Relaxed structures from a DFT study of Pd on Co's site at the basal ⟨a⟩ edge dislocation in Co (P63/mmc)

They can include metastable forms and reference structures, such as a clean host or a free molecule. Learned potentials proposed many of the starting structures, and made any amorphous part.

The defect in the perfect supercell (Co255Pd, net moment 422.1 μB), relaxed in RPBE with the first 22 atoms held:
256
Lattice="20.1267 0 0 10.0633 16.312 0 0 0 8.7151" pbc="T T T"
Co 8.805 6.117 0.726
Co 11.321 6.117 0.726
Co 18.869 10.195 0.726
Co 21.385 10.195 0.726
Co 10.063 0 1.453
Co 10.063 4.078 1.453
Co 20.127 12.234 1.453
Co 10.063 2.039 2.905
Co 10.063 6.117 2.905
Co 20.127 10.195 2.905
Co 20.126 14.273 2.905
Co 8.805 6.117 5.084
Co 11.321 6.117 5.084
Co 18.869 10.195 5.084
Co 21.385 10.195 5.084
Co 10.063 0 5.81
Co 10.063 4.078 5.81
Co 20.127 12.234 5.81
Co 10.063 2.039 7.263
Co 10.063 6.117 7.263
Co 20.127 10.195 7.263
Co 20.126 14.273 7.263
Co 3.789 2.045 0.727
Co 6.298 2.041 0.726
Co 8.808 2.04 0.726
Co 11.319 2.04 0.726
Co 13.83 2.041 0.726
Co 16.339 2.045 0.727
Co 1.288 2.084 0.715
Co 18.84 2.085 0.716
Co 3.777 6.121 0.727
Co 6.291 6.117 0.727
Co 13.836 6.118 0.727
Co 16.351 6.121 0.727
Co 18.867 6.122 0.728
Co 21.387 6.122 0.728
Co 6.288 10.191 0.727
Co 8.804 10.19 0.728
Co 11.324 10.19 0.728
Co 13.84 10.191 0.727
Co 16.354 10.194 0.727
Co 23.9 10.195 0.727
Co 8.776 14.228 0.715
Co 11.351 14.227 0.715
Co 13.852 14.267 0.727
Co 16.361 14.271 0.726
Co 18.872 14.272 0.726
Co 21.383 14.272 0.726
Co 23.894 14.271 0.726
Co 26.403 14.267 0.727
Co 2.571 -0.001 1.443
Co 17.553 0 1.443
Pd -0.001 0 1.454
Co 5.051 0 1.452
Co 7.555 0 1.453
Co 12.57 0 1.453
Co 15.073 0 1.452
Co 2.521 4.084 1.456
Co 5.035 4.081 1.453
Co 7.548 4.079 1.452
Co 12.576 4.079 1.452
Co 15.089 4.081 1.452
Co 17.603 4.084 1.456
Co 20.125 4.096 1.453
Co 5.03 8.156 1.453
Co 7.545 8.154 1.453
Co 10.062 8.156 1.452
Co 12.578 8.154 1.453
Co 15.094 8.156 1.453
Co 17.609 8.158 1.453
Co 20.125 8.156 1.452
Co 22.642 8.158 1.453
Co 10.062 12.215 1.453
Co 12.585 12.227 1.456
Co 15.098 12.231 1.452
Co 17.612 12.233 1.452
Co 22.64 12.233 1.452
Co 25.152 12.231 1.453
Co 27.666 12.227 1.456
Co 2.522 2.039 2.909
Co 5.037 2.04 2.906
Co 7.551 2.04 2.905
Co 12.576 2.04 2.905
Co 15.091 2.041 2.905
Co 17.606 2.039 2.909
Co 20.127 2.083 2.942
Co 5.033 6.118 2.906
Co 7.548 6.116 2.906
Co 12.579 6.116 2.906
Co 15.095 6.118 2.906
Co 17.61 6.124 2.907
Co 20.127 6.122 2.909
Co 22.644 6.124 2.907
Co 7.547 10.188 2.907
Co 10.064 10.19 2.909
Co 12.581 10.188 2.907
Co 15.096 10.194 2.906
Co 17.612 10.196 2.906
Co 22.643 10.196 2.905
Co 25.158 10.194 2.906
Co 10.064 14.229 2.942
Co 12.585 14.273 2.909
Co 15.1 14.272 2.905
Co 17.615 14.272 2.905
Co 22.639 14.272 2.905
Co 25.154 14.272 2.905
Co 27.669 14.273 2.909
Co 3.787 0 3.632
Co 6.296 0 3.631
Co 8.807 0 3.632
Co 11.317 0 3.632
Co 13.828 0 3.631
Co 16.337 0 3.632
Co 3.775 4.08 3.631
Co 6.29 4.078 3.631
Co 8.805 4.078 3.631
Co 11.319 4.078 3.631
Co 13.834 4.078 3.631
Co 16.349 4.08 3.631
Co 18.862 4.084 3.635
Co 21.389 4.084 3.635
Co 6.287 8.154 3.631
Co 8.803 8.153 3.631
Co 11.32 8.153 3.631
Co 13.836 8.154 3.631
Co 16.351 8.158 3.631
Co 18.867 8.158 3.631
Co 21.384 8.158 3.631
Co 23.9 8.158 3.631
Co 8.799 12.228 3.635
Co 11.325 12.228 3.635
Co 13.839 12.231 3.631
Co 16.354 12.233 3.631
Co 18.869 12.233 3.631
Co 21.383 12.233 3.631
Co 23.897 12.233 3.631
Co 26.412 12.231 3.631
Co 1.277 0 3.682
Co 18.847 -0.001 3.682
Co 1.263 2.046 5.098
Co 3.78 2.041 5.083
Co 6.295 2.04 5.084
Co 8.808 2.04 5.084
Co 11.32 2.04 5.084
Co 13.833 2.04 5.083
Co 16.348 2.041 5.083
Co 18.865 2.046 5.098
Co 3.775 6.119 5.085
Co 6.29 6.117 5.084
Co 13.837 6.117 5.084
Co 16.352 6.119 5.085
Co 18.869 6.122 5.088
Co 21.385 6.122 5.088
Co 6.289 10.193 5.085
Co 8.806 10.19 5.088
Co 11.322 10.19 5.088
Co 13.839 10.193 5.085
Co 16.354 10.195 5.085
Co 23.9 10.195 5.084
Co 8.801 14.267 5.098
Co 11.327 14.266 5.098
Co 13.844 14.271 5.083
Co 16.358 14.272 5.084
Co 18.871 14.272 5.084
Co 21.384 14.272 5.083
Co 23.897 14.272 5.083
Co 26.411 14.271 5.083
Co -0.001 0 5.818
Co 2.534 0 5.811
Co 5.04 0 5.809
Co 7.552 0 5.81
Co 12.573 0 5.809
Co 15.084 0 5.808
Co 17.591 0 5.811
Co 2.519 4.083 5.81
Co 5.033 4.079 5.81
Co 7.548 4.078 5.81
Co 12.577 4.078 5.809
Co 15.091 4.079 5.809
Co 17.605 4.083 5.81
Co 20.125 4.083 5.811
Co 5.03 8.156 5.81
Co 7.545 8.154 5.809
Co 10.062 8.153 5.809
Co 12.578 8.154 5.809
Co 15.094 8.156 5.81
Co 17.609 8.158 5.809
Co 20.125 8.158 5.809
Co 22.642 8.158 5.809
Co 7.542 12.228 5.81
Co 10.062 12.228 5.811
Co 12.582 12.228 5.81
Co 15.096 12.232 5.809
Co 17.611 12.233 5.809
Co 22.64 12.233 5.809
Co 25.155 12.232 5.809
Co 2.528 2.046 7.262
Co 5.039 2.042 7.263
Co 7.552 2.04 7.262
Co 12.576 2.04 7.262
Co 15.088 2.042 7.262
Co 17.6 2.046 7.262
Co 20.127 2.04 7.268
Co 5.034 6.118 7.263
Co 7.548 6.117 7.263
Co 12.579 6.117 7.263
Co 15.094 6.118 7.263
Co 17.609 6.122 7.264
Co 20.127 6.125 7.265
Co 22.645 6.122 7.264
Co 7.545 10.19 7.264
Co 10.064 10.187 7.265
Co 12.582 10.19 7.264
Co 15.097 10.194 7.263
Co 17.612 10.196 7.263
Co 22.642 10.196 7.263
Co 25.157 10.194 7.263
Co 10.064 14.272 7.268
Co 12.591 14.266 7.262
Co 15.103 14.27 7.263
Co 17.615 14.272 7.262
Co 22.639 14.272 7.262
Co 25.152 14.27 7.262
Co 27.663 14.266 7.261
Co 1.297 0 7.953
Co 3.793 0 7.986
Co 6.298 0 7.988
Co 8.807 0 7.989
Co 11.317 0 7.988
Co 13.826 0 7.988
Co 16.331 0 7.986
Co 18.827 -0.001 7.954
Co 3.776 4.083 7.989
Co 6.291 4.079 7.989
Co 8.805 4.078 7.989
Co 11.319 4.078 7.988
Co 13.833 4.079 7.988
Co 16.348 4.083 7.989
Co 18.866 4.085 7.984
Co 21.385 4.085 7.984
Co 6.288 8.155 7.989
Co 8.804 8.153 7.988
Co 11.32 8.153 7.988
Co 13.836 8.155 7.989
Co 16.351 8.157 7.989
Co 18.867 8.158 7.988
Co 21.383 8.158 7.988
Co 23.899 8.157 7.989
Co 8.803 12.227 7.984
Co 11.322 12.226 7.984
Co 13.839 12.228 7.989
Co 16.354 12.232 7.988
Co 18.869 12.233 7.989
Co 21.383 12.233 7.989
Co 23.897 12.232 7.988
Co 26.411 12.229 7.989
